Relaxed surfaces of Ni4Co2Ge3 (P63/mcm)

Miller indices refer to the conventional cell with roughly a = 6.8 Å, c = 5.0 Å. A slab's termination, or an adsorbate's site, needn't be the most stable one. Unless it was free, the lattice is the bulk crystal's, which may come from another functional.

A (10-10) slab with H added as an adsorbate (8 Co, 12 Ge, 1 H and 16 Ni atoms, net moment 0.4 μB), relaxed in r2SCAN with the first 24 atoms held:
37
Lattice="5.0161 0 0 0 6.9256 0 0 0 24.0663" pbc="T T F"
Ni 3.762 0.987 5.715
Ge 1.254 1.361 5.682
Ge 3.762 5.565 5.682
Ni 1.254 5.938 5.715
Co 0 3.463 5.943
Co 2.508 3.463 5.943
Ge 3.762 2.234 7.705
Ge 1.254 4.692 7.705
Co 0 0 7.803
Co 2.508 0 7.803
Ni 1.254 2.341 7.899
Ni 3.762 4.585 7.899
Ge 1.254 1.109 9.809
Ni 3.762 1.212 9.809
Ni 0 3.463 9.809
Ni 2.508 3.463 9.809
Ni 1.254 5.714 9.809
Ge 3.762 5.817 9.809
Co 0 0 11.808
Co 2.508 0 11.808
Ni 1.254 2.337 11.758
Ge 3.762 2.286 11.847
Ge 1.254 4.64 11.847
Ni 3.762 4.588 11.758
Ni 3.762 1.092 13.792
Ge 1.254 1.21 13.807
Co 0.002 3.444 13.837
Co 2.506 3.444 13.837
Ni 1.254 5.795 13.796
Ge 3.762 5.69 13.876
Ni 0.014 0.023 15.71
Ni 2.494 0.023 15.71
Ge 3.762 2.144 15.896
Ni 1.254 2.338 15.893
Ni 3.762 4.501 15.887
Ge 1.254 4.743 15.915
H 1.254 0.786 16.607

A (10-10) slab with H added as an adsorbate (8 Co, 12 Ge, 1 H and 16 Ni atoms, net moment 0.2 μB), relaxed in r2SCAN with the first 24 atoms held:
37
Lattice="5.0161 0 0 0 6.9256 0 0 0 24.0663" pbc="T T F"
Ge 3.762 2.104 5.61
Ge 1.254 4.822 5.61
Ni 1.254 2.46 5.686
Ni 3.762 4.466 5.686
Ni 0 0 5.932
Ni 2.508 0 5.932
Ge 1.254 1.228 7.708
Co 0 3.463 7.747
Co 2.508 3.463 7.747
Ge 3.762 5.697 7.708
Ni 3.762 1.127 7.776
Ni 1.254 5.799 7.776
Ge 3.762 2.286 9.719
Ge 1.254 4.64 9.719
Co 0 0 9.759
Co 2.508 0 9.759
Ni 1.254 2.337 9.809
Ni 3.762 4.588 9.809
Ge 1.254 1.109 11.758
Ni 3.762 1.212 11.758
Ni 0 3.463 11.758
Ni 2.508 3.463 11.758
Ni 1.254 5.714 11.758
Ge 3.762 5.817 11.758
Ni 1.254 2.326 13.674
Ni 3.762 4.564 13.677
Ge 1.254 4.663 13.803
Co 0.001 6.903 13.778
Co 2.507 6.903 13.778
Ge 3.762 2.229 13.87
Co 0.011 3.477 15.668
Co 2.497 3.477 15.668
Ge 1.254 1.305 15.848
Ge 3.762 5.608 15.822
Ni 3.762 1.019 15.854
Ni 1.254 5.837 15.872
H 1.254 4.302 16.61

A (10-10) slab with CH3 added as an adsorbate (1 C, 8 Co, 12 Ge, 3 H and 16 Ni atoms, net moment 0.3 μB), relaxed in r2SCAN with the first 24 atoms held:
40
Lattice="5.0161 0 0 0 6.9256 0 0 0 24.0663" pbc="T T F"
Ni 3.762 0.987 5.715
Ge 1.254 1.361 5.682
Ge 3.762 5.565 5.682
Ni 1.254 5.938 5.715
Co 0 3.463 5.943
Co 2.508 3.463 5.943
Ge 3.762 2.234 7.705
Ge 1.254 4.692 7.705
Co 0 0 7.803
Co 2.508 0 7.803
Ni 1.254 2.341 7.899
Ni 3.762 4.585 7.899
Ge 1.254 1.109 9.809
Ni 3.762 1.212 9.809
Ni 0 3.463 9.809
Ni 2.508 3.463 9.809
Ni 1.254 5.714 9.809
Ge 3.762 5.817 9.809
Co 0 0 11.808
Co 2.508 0 11.808
Ni 1.254 2.337 11.758
Ge 3.762 2.286 11.847
Ge 1.254 4.64 11.847
Ni 3.762 4.588 11.758
Ni 3.762 1.074 13.784
Ge 1.254 1.22 13.82
Co 0.009 3.443 13.837
Co 2.499 3.443 13.837
Ni 1.254 5.813 13.811
Ge 3.762 5.699 13.859
Ni 0.01 0.053 15.753
Ni 2.498 0.053 15.753
Ge 3.762 2.218 15.801
Ni 1.254 2.304 15.932
Ni 3.762 4.564 15.863
Ge 1.254 4.705 15.873
C 1.254 0.739 17.376
H 0.37 0.192 17.756
H 2.139 0.192 17.756
H 1.254 1.71 17.905

A (10-10) slab with CH3 added as an adsorbate (1 C, 8 Co, 12 Ge, 3 H and 16 Ni atoms, net moment 0.1 μB), relaxed in r2SCAN with the first 24 atoms held:
40
Lattice="5.0161 0 0 0 6.9256 0 0 0 24.0663" pbc="T T F"
Ge 3.762 2.104 5.61
Ge 1.254 4.822 5.61
Ni 1.254 2.46 5.686
Ni 3.762 4.466 5.686
Ni 0 0 5.932
Ni 2.508 0 5.932
Ge 1.254 1.228 7.708
Co 0 3.463 7.747
Co 2.508 3.463 7.747
Ge 3.762 5.697 7.708
Ni 3.762 1.127 7.776
Ni 1.254 5.799 7.776
Ge 3.762 2.286 9.719
Ge 1.254 4.64 9.719
Co 0 0 9.759
Co 2.508 0 9.759
Ni 1.254 2.337 9.809
Ni 3.762 4.588 9.809
Ge 1.254 1.109 11.758
Ni 3.762 1.212 11.758
Ni 0 3.463 11.758
Ni 2.508 3.463 11.758
Ni 1.254 5.714 11.758
Ge 3.762 5.817 11.758
Ni 1.254 2.347 13.693
Ni 3.762 4.531 13.659
Ge 1.254 4.676 13.819
Co 0.006 6.898 13.779
Co 2.502 6.898 13.779
Ge 3.762 2.222 13.861
Co 2.52 3.509 15.72
Co 5.004 3.509 15.72
Ge 3.762 5.68 15.723
Ge 1.254 1.261 15.804
Ni 3.762 1.072 15.857
Ni 1.254 5.797 15.92
C 1.254 4.247 17.323
H 0.364 3.68 17.679
H 2.144 3.68 17.679
H 1.254 5.179 17.916

A (10-10) slab (8 Co, 12 Ge and 16 Ni atoms, net moment 0.4 μB), relaxed in r2SCAN with the first 24 atoms held:
36
Lattice="5.0161 0 0 0 6.9256 0 0 0 24.0663" pbc="T T F"
Ge 3.762 2.104 5.61
Ge 1.254 4.822 5.61
Ni 1.254 2.46 5.686
Ni 3.762 4.466 5.686
Ni 0 0 5.932
Ni 2.508 0 5.932
Ge 1.254 1.228 7.708
Co 0 3.463 7.747
Co 2.508 3.463 7.747
Ge 3.762 5.697 7.708
Ni 3.762 1.127 7.776
Ni 1.254 5.799 7.776
Ge 3.762 2.286 9.719
Ge 1.254 4.64 9.719
Co 0 0 9.759
Co 2.508 0 9.759
Ni 1.254 2.337 9.809
Ni 3.762 4.588 9.809
Ge 1.254 1.109 11.758
Ni 3.762 1.212 11.758
Ni 0 3.463 11.758
Ni 2.508 3.463 11.758
Ni 1.254 5.714 11.758
Ge 3.762 5.817 11.758
Ni 1.254 2.34 13.668
Ni 3.762 4.585 13.667
Co 0 -0.001 13.764
Co 2.508 -0.001 13.764
Ge 3.762 2.234 13.86
Ge 1.254 4.69 13.86
Co 2.509 3.463 15.623
Co 5.015 3.463 15.623
Ni 3.762 0.99 15.852
Ge 1.254 1.36 15.882
Ge 3.762 5.567 15.882
Ni 1.254 5.936 15.852
